Relaxed structures: Fm-3m NaCl(100) on Fddd BaAu2P4(111)

8 cells of NaCl(100) on 2 of BaAu2P4(111), with [001] along [1-10]; the film is strained by +4.2% and −3.5% in the plane and +0.0% along its normal. The learned potential PET-MAD placed the film on the substrate, for up to three pairs of terminations. DFT then relaxed up to 6 Å on each side of the interface, with the rest of the substrate held and the rest of the film rigid, and the same atoms of each slab alone.

The interface (40 Au, 20 Ba, 56 Cl, 56 Na and 80 P atoms), relaxed in r2SCAN+rVV10:
252
Lattice="5.5135 0 0 -1.6611 22.4853 0 0 0 57.6" pbc="T T F"
Au 3.5 3.47 6.752
Au -0.087 14.712 6.752
P 3.28 9.191 6.931
P -0.307 20.434 6.931
Ba 0.78 5.091 7.59
Ba 2.706 16.334 7.59
Au 1.253 8.537 7.73
Au 3.179 19.779 7.73
P 0.468 1.194 8.276
P 2.394 12.436 8.276
P 4.553 8.512 8.44
P 0.965 19.754 8.44
P 2.473 1.011 9.089
P 3.22 3.056 9.065
P 4.399 12.254 9.089
P -0.367 14.299 9.065
P 3.869 6.628 9.335
P 0.281 17.87 9.335
P -0.196 2.824 9.588
P 1.73 14.066 9.588
Au 1.726 6.766 10.272
Au 3.652 18.008 10.272
Ba 1.408 10.262 10.677
Ba 3.334 21.505 10.677
P -0.428 6.342 11.123
P 1.498 17.584 11.123
Au 2.302 0.798 11.462
Au 4.228 12.041 11.462
Au 5.156 2.35 11.875
Au 1.569 13.593 11.875
Ba 2.456 4.302 12.321
P 4.622 8.168 12.3
Ba -1.131 15.545 12.321
P 1.035 19.411 12.3
Au 2.456 7.777 13.157
Au -1.131 19.019 13.157
P 2.228 0.104 13.722
P 4.154 11.347 13.722
P 0.291 7.736 14.097
P 2.217 18.979 14.097
P 4.984 2.091 14.199
P 1.397 13.333 14.199
P 0.759 11.213 14.276
P 2.685 22.456 14.276
P -0.061 5.568 14.378
P 1.865 16.81 14.378
P 1.589 1.957 14.754
P 3.515 13.2 14.754
Au 3.287 5.527 15.319
Au -0.3 16.77 15.319
P 1.121 5.135 16.175
Ba 3.287 9.002 16.155
P 3.047 16.378 16.175
Ba -0.301 20.244 16.155
Au 0.53 10.841 16.597
Au 2.456 22.084 16.597
Au 1.361 1.234 16.99
Au 3.287 12.476 16.99
Ba 4.117 3.073 17.433
P 0.77 6.939 17.412
Ba 0.53 14.316 17.433
P 2.696 18.182 17.412
Au 4.117 6.548 18.268
Au 0.53 17.79 18.268
P 0.301 10.118 18.833
P 2.228 21.36 18.833
P 1.952 6.507 19.209
P 3.878 17.75 19.209
P 1.132 0.861 19.311
P 3.058 12.104 19.311
P 2.42 9.984 19.388
P -1.167 21.227 19.388
P 1.6 4.338 19.49
P 3.526 15.581 19.49
P 3.251 0.728 19.865
P -0.337 11.971 19.865
Au 4.948 4.298 20.431
Au 1.361 15.541 20.431
P 2.782 3.906 21.287
Ba -0.566 7.773 21.266
P -0.805 15.149 21.287
Ba 1.361 19.015 21.266
Au 2.191 9.612 21.709
Au -1.396 20.855 21.709
Au 3.022 0.004 22.102
Au -0.566 11.247 22.102
Ba 0.265 1.844 22.544
P 2.431 5.71 22.523
Ba 2.191 13.086 22.544
P -1.156 16.953 22.523
Au 0.265 5.318 23.38
Au 2.191 16.561 23.38
P 1.963 8.888 23.945
P 3.889 20.131 23.945
P 3.613 5.278 24.32
P 0.025 16.521 24.32
P -0.794 10.875 24.423
P 1.132 22.117 24.423
P 4.081 8.755 24.499
P 0.494 19.998 24.499
P 3.261 3.109 24.602
P -0.326 14.352 24.602
P 1.324 10.741 24.977
P 3.251 21.984 24.977
Au 1.096 3.069 25.542
Au 3.022 14.311 25.542
P 4.443 2.677 26.399
Ba 1.096 6.543 26.378
P 0.856 13.92 26.399
Ba 3.022 17.786 26.378
Au 0.364 19.622 26.821
Au 3.75 8.528 26.858
Au 1.012 9.986 27.223
Au 3.152 21.207 27.205
P 4.09 4.542 27.547
Ba 3.779 11.85 27.493
Ba 2.026 0.586 27.849
P 0.6 15.665 27.752
Au 1.905 4.101 28.34
Au 3.932 15.201 28.518
P 3.271 8.014 29.142
P 0.258 18.991 29.082
P -0.231 4.035 29.332
P 0.481 9.701 29.532
P 1.355 12.841 29.536
P 1.807 15.024 29.518
P 3.069 20.87 29.537
P -0.138 7.586 29.552
P 2.373 18.753 29.632
P 4.905 1.903 29.786
P -0.371 20.773 30.229
Au -0.755 12.519 30.456
P 2.4 9.563 30.587
Au 2.717 1.819 30.727
P 2.615 11.79 31.027
Ba -0.668 16.84 31.113
Ba 2.929 4.988 31.169
P 0.551 1.861 31.639
Au 0.223 7.055 31.751
Au 2.383 19.177 31.895
Na -0.214 20.855 33.18
Na 4.286 0.855 33.795
Cl 3.163 14.942 33.829
Na 0.869 9.454 33.949
Cl 1.04 6.452 34.028
Na 3.3 12.079 33.959
Cl 2.611 20.384 34.045
Na 1.005 3.32 34.143
Cl 3.732 3.956 34.077
Cl 0.078 17.523 34.09
Cl 3.617 9.289 34.207
Cl 0.529 12.118 34.23
Na 0.418 14.751 34.293
Na 3.805 6.661 34.445
Na 2.825 17.6 34.386
Cl 1.631 0.674 34.492
Na 3.883 3.593 36.933
Cl 1.129 3.686 36.92
Cl 0.802 9.217 36.915
Cl 3.313 12.105 36.931
Cl 4.223 0.84 36.97
Na 0.985 6.445 37.035
Cl 3.738 6.459 37.045
Na 3.552 9.322 36.96
Na 0.561 12.028 36.959
Na 3.133 14.847 36.96
Cl 0.372 14.89 36.972
Cl 2.886 17.639 37.007
Na 0.126 17.72 36.984
Cl -0.064 20.416 37.007
Na 2.689 20.542 36.954
Na 1.453 0.725 37.072
Cl 1.398 0.817 39.76
Na 4.155 0.817 39.76
Na 1.191 3.628 39.76
Cl 3.947 3.628 39.76
Cl 0.983 6.439 39.76
Na 3.74 6.439 39.76
Na 0.776 9.249 39.76
Cl 3.532 9.249 39.76
Cl 0.568 12.06 39.76
Na 3.325 12.06 39.76
Na 0.36 14.871 39.76
Cl 3.117 14.871 39.76
Cl 0.152 17.681 39.76
Na 2.909 17.681 39.76
Na -0.055 20.492 39.76
Cl 2.702 20.492 39.76
Na 1.398 0.817 42.536
Cl 4.155 0.817 42.536
Cl 1.191 3.628 42.536
Na 3.947 3.628 42.536
Na 0.983 6.439 42.536
Cl 3.74 6.439 42.536
Cl 0.776 9.249 42.536
Na 3.532 9.249 42.536
Na 0.568 12.06 42.536
Cl 3.325 12.06 42.536
Cl 0.36 14.871 42.536
Na 3.117 14.871 42.536
Na 0.152 17.681 42.536
Cl 2.909 17.681 42.536
Cl -0.055 20.492 42.536
Na 2.702 20.492 42.536
Cl 1.398 0.817 45.311
Na 4.155 0.817 45.311
Na 1.191 3.628 45.311
Cl 3.947 3.628 45.311
Cl 0.983 6.439 45.311
Na 3.74 6.439 45.311
Na 0.776 9.249 45.311
Cl 3.532 9.249 45.311
Cl 0.568 12.06 45.311
Na 3.325 12.06 45.311
Na 0.36 14.871 45.311
Cl 3.117 14.871 45.311
Cl 0.152 17.681 45.311
Na 2.909 17.681 45.311
Na -0.055 20.492 45.311
Cl 2.702 20.492 45.311
Na 1.411 0.825 48.103
Cl 4.159 0.818 48.074
Cl 1.195 3.629 48.074
Na 3.96 3.636 48.103
Na 0.995 6.446 48.103
Cl 3.744 6.439 48.074
Cl 0.779 9.25 48.074
Na 3.545 9.257 48.103
Na 0.58 12.068 48.103
Cl 3.329 12.061 48.074
Cl 0.364 14.871 48.074
Na 3.129 14.878 48.103
Na 0.165 17.689 48.103
Cl 2.913 17.682 48.074
Cl -0.051 20.493 48.074
Na 2.714 20.5 48.103
Na 4.16 0.82 50.806
Na 1.195 3.63 50.806
Na 3.745 6.441 50.806
Na 0.78 9.252 50.806
Na 3.329 12.062 50.806
Na 0.365 14.873 50.806
Na 2.914 17.684 50.806
Na -0.05 20.494 50.806
Cl 1.403 0.817 50.912
Cl 3.952 3.628 50.912
Cl 0.987 6.439 50.912
Cl 3.536 9.249 50.912
Cl 0.572 12.06 50.912
Cl 3.121 14.871 50.912
Cl 0.157 17.681 50.912
Cl 2.706 20.492 50.912

The strained slab of Fm-3m NaCl(100) alone (56 Cl and 56 Na atoms), relaxed in r2SCAN+rVV10:
112
Lattice="5.5135 0 0 -1.6611 22.4853 0 0 0 30.24" pbc="T T F"
Cl 1.746 1.551 6.749
Cl 1.328 7.171 6.744
Cl 4.292 4.364 6.751
Cl 3.879 9.985 6.753
Cl 0.913 12.792 6.75
Cl 3.465 15.604 6.753
Cl 0.497 18.412 6.753
Cl 3.047 21.225 6.752
Na 4.504 1.55 6.861
Na 1.536 4.359 6.854
Na 4.085 7.179 6.854
Na 1.122 9.981 6.855
Na 3.669 12.802 6.857
Na 0.711 15.596 6.86
Na 3.253 18.422 6.855
Na 0.291 21.222 6.86
Na 1.745 1.549 9.549
Na 4.291 4.359 9.546
Na 1.327 7.17 9.543
Na 0.91 12.785 9.547
Na 3.461 15.601 9.55
Na 0.495 18.413 9.549
Na 3.046 21.226 9.549
Cl 4.499 1.547 9.583
Cl 1.534 4.355 9.582
Cl 4.082 7.173 9.58
Cl 1.117 9.978 9.582
Na 3.876 9.982 9.551
Cl 3.667 12.789 9.583
Cl 0.704 15.599 9.583
Cl 3.251 18.416 9.582
Cl 0.287 21.226 9.582
Cl 1.74 1.549 12.344
Na 4.496 1.549 12.344
Na 1.532 4.359 12.344
Cl 4.289 4.359 12.344
Cl 1.324 7.17 12.344
Na 4.081 7.17 12.344
Na 1.117 9.981 12.344
Cl 3.873 9.981 12.344
Cl 0.909 12.791 12.344
Na 3.666 12.791 12.344
Na 0.701 15.602 12.344
Cl 3.458 15.602 12.344
Cl 0.494 18.413 12.344
Na 3.25 18.413 12.344
Na 0.286 21.223 12.344
Cl 3.043 21.223 12.344
Na 1.74 1.549 15.119
Cl 4.496 1.549 15.119
Cl 1.532 4.359 15.119
Na 4.289 4.359 15.119
Na 1.324 7.17 15.119
Cl 4.081 7.17 15.119
Cl 1.117 9.981 15.119
Na 3.873 9.981 15.119
Na 0.909 12.791 15.119
Cl 3.666 12.791 15.119
Cl 0.701 15.602 15.119
Na 3.458 15.602 15.119
Na 0.494 18.413 15.119
Cl 3.25 18.413 15.119
Cl 0.286 21.223 15.119
Na 3.043 21.223 15.119
Cl 1.74 1.549 17.895
Na 4.496 1.549 17.895
Na 1.532 4.359 17.895
Cl 4.289 4.359 17.895
Cl 1.324 7.17 17.895
Na 4.081 7.17 17.895
Na 1.117 9.981 17.895
Cl 3.873 9.981 17.895
Cl 0.909 12.791 17.895
Na 3.666 12.791 17.895
Na 0.701 15.602 17.895
Cl 3.458 15.602 17.895
Cl 0.494 18.413 17.895
Na 3.25 18.413 17.895
Na 0.286 21.223 17.895
Cl 3.043 21.223 17.895
Cl 4.5 1.55 20.657
Na 1.752 1.556 20.687
Cl 1.536 4.36 20.657
Na 4.301 4.367 20.687
Na 1.337 7.178 20.687
Cl 4.085 7.171 20.657
Cl 1.121 9.982 20.657
Na 3.886 9.989 20.687
Na 0.921 12.799 20.687
Cl 3.67 12.792 20.657
Cl 0.705 15.603 20.657
Na 3.47 15.61 20.687
Na 0.506 18.421 20.687
Cl 3.255 18.414 20.657
Cl 0.29 21.224 20.657
Na 3.055 21.231 20.687
Na 4.501 1.551 23.39
Na 1.537 4.362 23.39
Na 4.086 7.173 23.39
Na 1.121 9.983 23.39
Na 3.67 12.794 23.39
Na 0.706 15.605 23.39
Na 3.255 18.415 23.39
Na 0.291 21.226 23.39
Cl 1.744 1.549 23.496
Cl 4.293 4.359 23.496
Cl 1.328 7.17 23.496
Cl 3.877 9.981 23.496
Cl 0.913 12.792 23.496
Cl 3.462 15.602 23.496
Cl 0.498 18.413 23.496
Cl 3.047 21.224 23.496

The interface (40 Au, 20 Ba, 56 Cl, 56 Na and 80 P atoms), relaxed in r2SCAN+rVV10:
252
Lattice="5.5135 0 0 -1.6611 22.4853 0 0 0 60.48" pbc="T T F"
Ba 3.819 0.257 7.877
Ba 0.231 11.499 7.877
Au 3.313 3.715 8.249
P 3.291 9.38 8.212
Au -0.275 14.958 8.249
P -0.296 20.623 8.212
Au 1.239 8.671 9.041
Au 3.166 19.913 9.041
P 0.64 1.189 9.761
P 4.542 8.723 9.824
P 2.566 12.431 9.761
P 0.954 19.965 9.824
P 2.655 1.099 10.537
P 3.421 3.193 10.467
P 3.82 6.772 10.529
P 4.581 12.341 10.537
P -0.166 14.435 10.467
P 0.233 18.015 10.529
P 0.025 2.981 10.89
P 1.952 14.223 10.89
Au 1.653 6.793 11.388
Au 3.579 18.036 11.388
Ba 1.58 10.14 12.177
Ba 3.506 21.382 12.177
P 5.033 6.391 12.305
P 1.446 17.634 12.305
Au 2.43 0.801 12.824
Au 4.356 12.043 12.824
Au 5.19 2.382 13.153
Au 1.602 13.625 13.153
Ba 2.456 4.302 13.619
P 4.622 8.168 13.598
Ba -1.131 15.545 13.619
P 1.035 19.411 13.598
Au 2.456 7.777 14.455
Au -1.131 19.019 14.455
P 2.228 0.104 15.02
P 4.154 11.347 15.02
P 0.291 7.736 15.396
P 2.217 18.979 15.396
P 4.984 2.091 15.498
P 1.397 13.333 15.498
P 0.759 11.213 15.574
P 2.685 22.456 15.574
P -0.061 5.568 15.677
P 1.865 16.81 15.677
P 1.589 1.957 16.052
P 3.515 13.2 16.052
Au 3.287 5.527 16.617
Au -0.3 16.77 16.617
P 1.121 5.135 17.474
Ba 3.287 9.002 17.453
P 3.047 16.378 17.474
Ba -0.301 20.244 17.453
Au 0.53 10.841 17.895
Au 2.456 22.084 17.895
Au 1.361 1.234 18.288
Au 3.287 12.476 18.288
Ba 4.117 3.073 18.731
P 0.77 6.939 18.71
Ba 0.53 14.316 18.731
P 2.696 18.182 18.71
Au 4.117 6.548 19.566
Au 0.53 17.79 19.566
P 0.301 10.118 20.132
P 2.228 21.36 20.132
P 1.952 6.507 20.507
P 3.878 17.75 20.507
P 1.132 0.861 20.609
P 3.058 12.104 20.609
P 2.42 9.984 20.686
P -1.167 21.227 20.686
P 1.6 4.338 20.788
P 3.526 15.581 20.788
P 3.251 0.728 21.164
P -0.337 11.971 21.164
Au 4.948 4.298 21.729
Au 1.361 15.541 21.729
P 2.782 3.906 22.585
Ba -0.566 7.773 22.565
P -0.805 15.149 22.585
Ba 1.361 19.015 22.565
Au 2.191 9.612 23.007
Au -1.396 20.855 23.007
Au 3.022 0.004 23.4
Au -0.566 11.247 23.4
Ba 0.265 1.844 23.842
P 2.431 5.71 23.822
Ba 2.191 13.086 23.842
P -1.156 16.953 23.822
Au 0.265 5.318 24.678
Au 2.191 16.561 24.678
P 1.963 8.888 25.243
P 3.889 20.131 25.243
P 3.613 5.278 25.619
P 0.025 16.521 25.619
P -0.794 10.875 25.721
P 1.132 22.117 25.721
P 4.081 8.755 25.798
P 0.494 19.998 25.798
P 3.261 3.109 25.9
P -0.326 14.352 25.9
P 1.324 10.741 26.275
P 3.251 21.984 26.275
Au 1.096 3.069 26.841
Au 3.022 14.311 26.841
P 4.443 2.677 27.697
Ba 1.096 6.543 27.676
P 0.856 13.92 27.697
Ba 3.022 17.786 27.676
Au 0.268 19.66 28.134
Au 3.905 8.382 28.157
Au 1.09 9.929 28.436
Au 2.967 21.144 28.432
P 3.987 4.465 28.947
P 0.486 15.725 28.948
Ba 1.879 0.634 29.051
Ba 3.827 11.892 29.052
Au 1.838 4.04 29.842
Au 3.849 15.352 29.845
P 3.59 7.658 30.411
P -0.132 18.95 30.354
P 5.179 4.157 30.741
P 0.919 9.523 30.7
P 2.717 20.771 30.704
P 1.674 15.373 30.754
P 0.193 7.438 30.93
P 1.941 18.685 31.004
P 1.187 13.267 31.207
P 4.498 2.164 31.397
P 2.937 9.498 31.447
P -0.772 20.763 31.449
Au 4.466 13.409 32.027
Au 2.275 2.192 32.145
P 2.378 12.833 32.967
P 0.196 1.589 33.066
Au 0.588 7.114 33.167
Ba -0.293 10.613 33.245
Au 1.357 18.411 33.212
Ba 1.603 21.856 33.268
Na 0.798 14.742 34.865
Na 1.469 3.593 35.084
Cl 0.512 17.81 35.53
Cl 1.247 6.543 35.57
Na 3.997 6.526 35.653
Na 3.268 17.763 35.667
Cl 4.186 3.842 35.848
Cl 3.494 15.075 35.842
Cl 3.851 9.339 35.864
Na 3.32 12.395 35.937
Cl 2.983 20.648 35.893
Cl 2.006 0.732 35.964
Na 4.767 1.181 35.984
Cl 0.604 12.005 36.004
Na 1.156 9.234 36.136
Na 0.168 20.477 36.149
Cl 1.478 3.736 38.645
Na 4.229 3.781 38.591
Cl 4.022 6.596 38.572
Na 3.418 15.015 38.587
Cl 3.238 17.845 38.556
Cl 4.547 0.929 38.703
Na 1.793 0.968 38.697
Na 1.269 6.463 38.659
Cl 1.082 9.304 38.746
Na 3.84 9.38 38.685
Na 0.772 12.236 38.714
Cl 3.527 12.164 38.685
Cl 0.664 14.989 38.688
Na 0.487 17.702 38.658
Na 3.008 20.627 38.696
Cl 0.262 20.55 38.757
Cl 1.701 0.929 41.454
Na 4.458 0.929 41.454
Na 1.493 3.74 41.454
Cl 4.25 3.74 41.454
Cl 1.286 6.55 41.454
Na 4.042 6.55 41.454
Na 1.078 9.361 41.454
Cl 3.835 9.361 41.454
Cl 0.87 12.172 41.454
Na 3.627 12.172 41.454
Na 0.663 14.982 41.454
Cl 3.419 14.982 41.454
Cl 0.455 17.793 41.454
Na 3.212 17.793 41.454
Na 0.247 20.604 41.454
Cl 3.004 20.604 41.454
Na 1.701 0.929 44.23
Cl 4.458 0.929 44.23
Cl 1.493 3.74 44.23
Na 4.25 3.74 44.23
Na 1.286 6.55 44.23
Cl 4.042 6.55 44.23
Cl 1.078 9.361 44.23
Na 3.835 9.361 44.23
Na 0.87 12.172 44.23
Cl 3.627 12.172 44.23
Cl 0.663 14.982 44.23
Na 3.419 14.982 44.23
Na 0.455 17.793 44.23
Cl 3.212 17.793 44.23
Cl 0.247 20.604 44.23
Na 3.004 20.604 44.23
Cl 1.701 0.929 47.006
Na 4.458 0.929 47.006
Na 1.493 3.74 47.006
Cl 4.25 3.74 47.006
Cl 1.286 6.55 47.006
Na 4.042 6.55 47.006
Na 1.078 9.361 47.006
Cl 3.835 9.361 47.006
Cl 0.87 12.172 47.006
Na 3.627 12.172 47.006
Na 0.663 14.982 47.006
Cl 3.419 14.982 47.006
Cl 0.455 17.793 47.006
Na 3.212 17.793 47.006
Na 0.247 20.604 47.006
Cl 3.004 20.604 47.006
Na 1.713 0.937 49.797
Cl 4.462 0.93 49.768
Cl 1.497 3.74 49.768
Na 4.262 3.747 49.797
Na 1.298 6.558 49.797
Cl 4.046 6.551 49.768
Cl 1.082 9.362 49.768
Na 3.847 9.369 49.797
Na 0.883 12.179 49.797
Cl 3.631 12.172 49.768
Cl 0.667 14.983 49.768
Na 3.432 14.99 49.797
Na 0.467 17.801 49.797
Cl 3.216 17.794 49.768
Cl 0.251 20.604 49.768
Na 3.016 20.611 49.797
Na 4.462 0.931 52.501
Na 1.498 3.742 52.501
Na 4.047 6.553 52.501
Na 1.083 9.363 52.501
Na 3.632 12.174 52.501
Na 0.667 14.985 52.501
Na 3.216 17.795 52.501
Na 0.252 20.606 52.501
Cl 1.705 0.929 52.606
Cl 4.254 3.74 52.606
Cl 1.29 6.55 52.606
Cl 3.839 9.361 52.606
Cl 0.874 12.172 52.606
Cl 3.423 14.982 52.606
Cl 0.459 17.793 52.606
Cl 3.008 20.604 52.606

The interface (40 Au, 20 Ba, 56 Cl, 56 Na and 80 P atoms), relaxed in r2SCAN+rVV10:
252
Lattice="5.5135 0 0 -1.6611 22.4853 0 0 0 57.6" pbc="T T F"
Au 0.475 2.021 6.549
Au 2.401 13.263 6.549
P 3.309 9.566 7.183
P -0.278 20.809 7.183
Ba 0.895 5.315 7.691
Ba 2.821 16.558 7.691
Au 1.268 8.837 7.902
Au 3.194 20.08 7.902
P 4.582 8.834 8.686
P 0.995 20.077 8.686
P 0.467 1.458 8.76
P 2.393 12.701 8.76
P 3.194 3.546 9.1
P -0.393 14.789 9.1
P 2.58 1.452 9.272
P 3.921 6.835 9.344
P 4.506 12.695 9.272
P 0.334 18.078 9.344
P 5.243 3.307 9.766
P 1.656 14.549 9.766
Au 1.791 6.881 10.353
Au 3.717 18.124 10.353
Ba 1.386 10.236 11.021
Ba 3.313 21.479 11.021
P -0.388 6.404 11.133
P 1.538 17.646 11.133
Au 2.292 0.895 11.553
Au 4.218 12.138 11.553
Au 5.155 2.462 11.956
Au 1.568 13.704 11.956
Ba 2.456 4.302 12.386
P 4.622 8.168 12.365
Ba -1.131 15.545 12.386
P 1.035 19.411 12.365
Au 2.456 7.777 13.221
Au -1.131 19.019 13.221
P 2.228 0.104 13.786
P 4.154 11.347 13.786
P 0.291 7.736 14.162
P 2.217 18.979 14.162
P 4.984 2.091 14.264
P 0.759 11.213 14.341
P 1.397 13.333 14.264
P 2.685 22.456 14.341
P -0.061 5.568 14.443
P 1.865 16.81 14.443
P 1.589 1.957 14.818
P 3.515 13.2 14.818
Au 3.287 5.527 15.384
Au -0.3 16.77 15.384
P 1.121 5.135 16.24
Ba 3.287 9.002 16.219
P 3.047 16.378 16.24
Ba -0.301 20.244 16.219
Au 0.53 10.841 16.662
Au 2.456 22.084 16.662
Au 1.361 1.234 17.055
Au 3.287 12.476 17.055
Ba 4.117 3.073 17.497
P 0.77 6.939 17.476
Ba 0.53 14.316 17.497
P 2.696 18.182 17.476
Au 4.117 6.548 18.333
Au 0.53 17.79 18.333
P 0.301 10.118 18.898
P 2.228 21.36 18.898
P 1.952 6.507 19.273
P 3.878 17.75 19.273
P 1.132 0.861 19.376
P 3.058 12.104 19.376
P 2.42 9.984 19.452
P -1.167 21.227 19.452
P 1.6 4.338 19.555
P 3.526 15.581 19.555
P 3.251 0.728 19.93
P -0.337 11.971 19.93
Au 4.948 4.298 20.495
Au 1.361 15.541 20.495
Ba -0.566 7.773 21.331
Ba 1.361 19.015 21.331
P 2.782 3.906 21.352
P -0.805 15.149 21.352
Au 2.191 9.612 21.773
Au -1.396 20.855 21.773
Au 3.022 0.004 22.166
Au -0.566 11.247 22.166
Ba 0.265 1.844 22.609
P 2.431 5.71 22.588
Ba 2.191 13.086 22.609
P -1.156 16.953 22.588
Au 0.265 5.318 23.444
Au 2.191 16.561 23.444
P 1.963 8.888 24.01
P 3.889 20.131 24.01
P 3.613 5.278 24.385
P 0.025 16.521 24.385
P -0.794 10.875 24.487
P 1.132 22.117 24.487
P 4.081 8.755 24.564
P 0.494 19.998 24.564
P 3.261 3.109 24.666
P -0.326 14.352 24.666
P 1.324 10.741 25.041
P 3.251 21.984 25.041
Au 1.096 3.069 25.607
Au 3.022 14.311 25.607
Ba 1.096 6.543 26.442
Ba 3.022 17.786 26.442
P 4.443 2.677 26.463
P 0.856 13.92 26.463
Au 3.943 8.352 26.87
Au 0.258 19.731 26.88
Au 1.226 9.98 27.286
Au 3.075 21.137 27.314
P 4.107 4.561 27.581
Ba 3.998 11.818 27.661
P 0.374 15.683 27.722
Ba 1.994 0.619 27.884
Au 1.946 4.177 28.44
Au 3.721 15.185 28.536
P 0.009 18.873 29.024
P 3.955 7.579 29.091
P -0.215 4.215 29.388
P 1.573 15.266 29.511
P 1.11 9.505 29.599
P 2.713 20.528 29.613
P 2.021 18.456 29.678
P 4.976 2.095 29.823
P 0.497 7.406 29.758
P 3.276 9.504 29.942
P 0.881 13.27 30.11
P -0.901 20.12 30.621
Au 2.819 2.175 30.738
Au 4.209 13.073 30.795
Ba 2.791 5.572 31.213
Ba -0.913 16.904 31.19
Au -0.508 22.318 31.192
P 2.156 12.206 31.373
P 0.65 2.111 31.695
Au 3.643 9.501 32.169
Na 1.136 10.15 33.848
Cl 0.412 18.221 34.046
Na 0.272 21.235 34.02
Na 4.617 1.412 34.097
Cl 4.11 4.511 34.075
Cl 1.438 7.065 34.074
Cl 3.446 15.701 34.062
Na 3.572 12.88 34.169
Cl 3.022 21.159 34.325
Na 1.36 4.051 34.367
Na 4.213 7.207 34.447
Na 3.143 18.533 34.377
Cl 3.964 10.009 34.527
Cl 0.799 12.862 34.48
Na 0.728 15.525 34.489
Cl 1.935 1.432 34.622
Na 1.363 7.166 37.036
Cl 4.555 1.576 37.14
Na 4.24 4.321 37.056
Cl 1.49 4.394 37.095
Cl 4.113 7.16 37.128
Cl 1.133 9.945 37.077
Na 0.879 12.737 37.149
Cl 3.629 12.822 37.097
Cl 0.687 15.619 37.148
Na 3.448 15.592 37.111
Na 0.465 18.425 37.078
Cl 3.225 18.357 37.086
Cl 0.289 21.132 37.11
Na 3.042 21.27 37.06
Na 1.791 1.473 37.208
Na 3.88 9.995 37.221
Cl 1.739 1.538 39.899
Na 4.496 1.538 39.899
Na 1.531 4.348 39.899
Cl 4.288 4.348 39.899
Cl 1.324 7.159 39.899
Na 4.08 7.159 39.899
Na 1.116 9.97 39.899
Cl 3.873 9.97 39.899
Cl 0.908 12.78 39.899
Na 3.665 12.78 39.899
Na 0.701 15.591 39.899
Cl 3.458 15.591 39.899
Cl 0.493 18.402 39.899
Na 3.25 18.402 39.899
Na 0.285 21.212 39.899
Cl 3.042 21.212 39.899
Na 1.739 1.538 42.674
Cl 4.496 1.538 42.674
Cl 1.531 4.348 42.674
Na 4.288 4.348 42.674
Na 1.324 7.159 42.674
Cl 4.08 7.159 42.674
Cl 1.116 9.97 42.674
Na 3.873 9.97 42.674
Na 0.908 12.78 42.674
Cl 3.665 12.78 42.674
Cl 0.701 15.591 42.674
Na 3.458 15.591 42.674
Na 0.493 18.402 42.674
Cl 3.25 18.402 42.674
Cl 0.285 21.212 42.674
Na 3.042 21.212 42.674
Cl 1.739 1.538 45.45
Na 4.496 1.538 45.45
Na 1.531 4.348 45.45
Cl 4.288 4.348 45.45
Cl 1.324 7.159 45.45
Na 4.08 7.159 45.45
Na 1.116 9.97 45.45
Cl 3.873 9.97 45.45
Cl 0.908 12.78 45.45
Na 3.665 12.78 45.45
Na 0.701 15.591 45.45
Cl 3.458 15.591 45.45
Cl 0.493 18.402 45.45
Na 3.25 18.402 45.45
Na 0.285 21.212 45.45
Cl 3.042 21.212 45.45
Na 1.751 1.546 48.242
Cl 4.5 1.539 48.213
Cl 1.535 4.349 48.213
Na 4.3 4.356 48.242
Na 1.336 7.167 48.242
Cl 4.085 7.16 48.213
Cl 1.12 9.971 48.213
Na 3.885 9.978 48.242
Na 0.921 12.788 48.242
Cl 3.669 12.781 48.213
Cl 0.705 15.592 48.213
Na 3.47 15.599 48.242
Na 0.505 18.41 48.242
Cl 3.254 18.403 48.213
Cl 0.29 21.213 48.213
Na 3.055 21.22 48.242
Na 4.5 1.54 50.945
Na 1.536 4.351 50.945
Na 4.085 7.162 50.945
Na 1.121 9.972 50.945
Na 3.67 12.783 50.945
Na 0.705 15.594 50.945
Na 3.255 18.404 50.945
Na 0.29 21.215 50.945
Cl 1.743 1.538 51.051
Cl 4.292 4.348 51.051
Cl 1.328 7.159 51.051
Cl 3.877 9.97 51.051
Cl 0.913 12.78 51.051
Cl 3.462 15.591 51.051
Cl 0.497 18.402 51.051
Cl 3.046 21.212 51.051
